Relaxed crystal structures

Mg2PtIn (P63/mmc), relaxed in r2SCAN:
{"group": "P6_3/mmc", "cell": {"a": 4.632, "c": 8.431}, "sites": [["Mg", "4f", "1/3", "2/3", 0.5773], ["Pt", "2c", "1/3", "2/3", 0.25], ["In", "2b", 0, 0, 0.25]]}

Mg3ZnTe4 (P-43m), relaxed in r2SCAN:
{"group": "P-43m", "cell": {"a": 6.379}, "sites": [["Zn", "1a", 0, 0, 0], ["Mg", "3c", 0, 0.5, 0.5], ["Te", "4e", 0.2423, 0.2423, 0.2423]]}

LiMg11Zn4Te16 (I-42m), relaxed in r2SCAN:
{"group": "I-42m", "cell": {"a": 12.783, "c": 12.644}, "sites": [["Li", "2a", 0, 0, 0], ["Mg", "2b", 0, 0, 0.5], ["Mg", "4c", 0, 0.5, 0], ["Mg", "16j", 0.2487, 0.0015, 0.2476], ["Zn", "8i", 0.2496, 0.2496, 0.0026], ["Te", "8i", 0.1281, 0.1281, 0.1179], ["Te", "8i", 0.3718, 0.3718, 0.1224], ["Te", "16j", 0.3704, 0.1289, 0.3791]]}

AgMg8Cd7Te16 (P-4), relaxed in r2SCAN:
{"group": "P-4", "cell": {"a": 9.158, "c": 13.082}, "sites": [["Ag", "1a", 0, 0, 0], ["Cd", "1c", 0.5, 0.5, 0], ["Cd", "4h", 0.251, 0.2472, 0.2487], ["Cd", "2g", 0, 0.5, 0.4994], ["Mg", "1b", 0, 0, 0.5], ["Mg", "1d", 0.5, 0.5, 0.5], ["Mg", "2g", 0, 0.5, -0.0002], ["Mg", "4h", 0.2496, 0.752, 0.2488], ["Te", "4h", 0.2497, 0.9971, 0.1229], ["Te", "4h", 0.2472, 0.5027, 0.1254], ["Te", "4h", 0.9977, 0.2467, 0.3745], ["Te", "4h", 0.5036, 0.2527, 0.3752]]}

AgMg8Hg7Te16 (P-4), relaxed in r2SCAN:
{"group": "P-4", "cell": {"a": 9.167, "c": 13.085}, "sites": [["Ag", "1a", 0, 0, 0], ["Hg", "1c", 0.5, 0.5, 0], ["Hg", "4h", 0.2519, 0.2439, 0.2465], ["Hg", "2g", 0, 0.5, 0.499], ["Mg", "1b", 0, 0, 0.5], ["Mg", "1d", 0.5, 0.5, 0.5], ["Mg", "2g", 0, 0.5, -0.0016], ["Mg", "4h", 0.2501, 0.752, 0.2494], ["Te", "4h", 0.2488, 0.9947, 0.1218], ["Te", "4h", 0.2464, 0.5029, 0.1255], ["Te", "4h", 0.9982, 0.2463, 0.374], ["Te", "4h", 0.5031, 0.253, 0.3752]]}

Mg8AlSi7As16 (P-4), relaxed in r2SCAN:
{"group": "P-4", "cell": {"a": 8.388, "c": 10.721}, "sites": [["Al", "1a", 0, 0, 0], ["Si", "1c", 0.5, 0.5, 0], ["Si", "4h", 0.2547, 0.2492, 0.2512], ["Si", "2g", 0, 0.5, 0.4979], ["Mg", "1b", 0, 0, 0.5], ["Mg", "1d", 0.5, 0.5, 0.5], ["Mg", "2g", 0, 0.5, -0.0017], ["Mg", "4h", 0.2505, 0.7526, 0.2498], ["As", "4h", 0.2386, 0.0209, 0.1284], ["As", "4h", 0.269, 0.4822, 0.1263], ["As", "4h", 0.0198, 0.2677, 0.3737], ["As", "4h", 0.4839, 0.2327, 0.3788]]}

AgMg8Cd7Te16 (Pm), relaxed in r2SCAN:
{"group": "Pm", "cell": {"a": 7.945, "b": 9.141, "c": 15.119, "beta": 89.84}, "sites": [["Ag", "1a", -0.0023, 0, 0.0009], ["Cd", "1b", -0.0033, 0.5, 0.0001], ["Cd", "1a", -0.0006, 0, 0.501], ["Cd", "1b", -0.0004, 0.5, 0.5009], ["Cd", "1a", 0.3292, 0, 0.2506], ["Cd", "1b", 0.3346, 0.5, 0.2493], ["Cd", "1a", 0.3338, 0, 0.7528], ["Cd", "1b", 0.334, 0.5, 0.751], ["Mg", "2c", 0.4992, 0.2471, 0.0003], ["Mg", "2c", 0.4992, 0.2502, 0.4997], ["Mg", "2c", 0.8362, 0.247, 0.25], ["Mg", "2c", 0.8322, 0.2498, 0.7505], ["Te", "1a", 0.9987, 0, 0.1855], ["Te", "1b", 0.9973, 0.5, 0.1881], ["Te", "1a", 0.9977, 0, 0.6889], ["Te", "1b", 0.9973, 0.5, 0.689], ["Te", "1a", 0.3361, 0, 0.4388], ["Te", "1b", 0.3358, 0.5, 0.4378], ["Te", "1a", 0.3301, 0, 0.9392], ["Te", "1b", 0.336, 0.5, 0.939], ["Te", "2c", 0.5057, 0.249, 0.1855], ["Te", "2c", 0.5035, 0.2498, 0.6849], ["Te", "2c", 0.8292, 0.2501, 0.4354], ["Te", "2c", 0.8308, 0.2458, 0.9355]]}

AgMg8Cd7Te16 (Pm), relaxed in r2SCAN:
{"group": "Pm", "cell": {"a": 15.905, "b": 9.156, "c": 7.542, "beta": 89.7}, "sites": [["Ag", "1a", 0.9981, 0, 0.0055], ["Cd", "1b", 0.9984, 0.5, -0.002], ["Cd", "1a", 0.4995, 0, 0.0004], ["Cd", "1b", 0.4994, 0.5, 0.001], ["Cd", "1a", 0.1644, 0, 0.5091], ["Cd", "1b", 0.1668, 0.5, 0.5008], ["Cd", "1a", 0.6675, 0, 0.4983], ["Cd", "1b", 0.6676, 0.5, 0.4991], ["Mg", "2c", 0.2481, 0.2478, 0.001], ["Mg", "2c", 0.7511, 0.2496, -0.0037], ["Mg", "2c", 0.4164, 0.2498, 0.5003], ["Mg", "2c", 0.9176, 0.248, 0.4988], ["Te", "1a", 0.9999, 0, 0.3735], ["Te", "1b", 0.9988, 0.5, 0.376], ["Te", "1a", 0.4989, 0, 0.3773], ["Te", "1b", 0.4988, 0.5, 0.3779], ["Te", "1a", 0.1645, 0, 0.883], ["Te", "1b", 0.1679, 0.5, 0.8782], ["Te", "1a", 0.668, 0, 0.8754], ["Te", "1b", 0.668, 0.5, 0.8761], ["Te", "2c", 0.2518, 0.2486, 0.3728], ["Te", "2c", 0.7529, 0.2501, 0.368], ["Te", "2c", 0.4139, 0.25, 0.8717], ["Te", "2c", 0.9164, 0.2457, 0.8701]]}

AgMg8Cd7Te16 (P1), relaxed in r2SCAN:
{"group": "P1", "cell": {"a": 15.885, "b": 9.172, "c": 7.536, "alpha": 89.99, "beta": 89.68, "gamma": 89.96}, "sites": [["Mg", "1a", 0.999, 0, 0.001], ["Cd", "1a", 0.9987, 0.4995, 0.0017], ["Cd", "1a", 0.4981, 0.0017, 0.0095], ["Cd", "1a", 0.4981, 0.498, 0.0098], ["Cd", "1a", 0.1658, 0.0025, 0.5], ["Cd", "1a", 0.1665, 0.4967, 0.4994], ["Cd", "1a", 0.6638, -0.0001, 0.5047], ["Cd", "1a", 0.6639, 0.5, 0.5049], ["Mg", "1a", 0.2487, 0.2486, 0], ["Mg", "1a", 0.2488, 0.7506, -0.0002], ["Mg", "1a", 0.7491, 0.2499, 1.003], ["Mg", "1a", 0.7491, 0.7498, 1.0032], ["Ag", "1a", 0.4147, 0.2497, 0.5101], ["Mg", "1a", 0.4144, 0.7498, 0.5037], ["Mg", "1a", 0.9155, 0.2487, 0.5028], ["Mg", "1a", 0.9164, 0.7508, 0.5035], ["Te", "1a", 0.9971, -0.0001, 0.3734], ["Te", "1a", 0.9969, 0.4993, 0.3796], ["Te", "1a", 0.4963, 0.0011, 0.3844], ["Te", "1a", 0.4963, 0.4983, 0.3847], ["Te", "1a", 0.1653, -0.0004, 0.8781], ["Te", "1a", 0.1675, 0.4998, 0.8772], ["Te", "1a", 0.6671, -0.0001, 0.8823], ["Te", "1a", 0.6671, 0.5, 0.8825], ["Te", "1a", 0.2526, 0.2491, 0.3704], ["Te", "1a", 0.2501, 0.7499, 0.3719], ["Te", "1a", 0.7504, 0.2499, 0.3753], ["Te", "1a", 0.751, 0.7498, 0.3756], ["Te", "1a", 0.4149, 0.25, 0.8765], ["Te", "1a", 0.4149, 0.75, 0.8758], ["Te", "1a", 0.9148, 0.2468, 0.8745], ["Te", "1a", 0.9149, 0.7528, 0.8751]]}
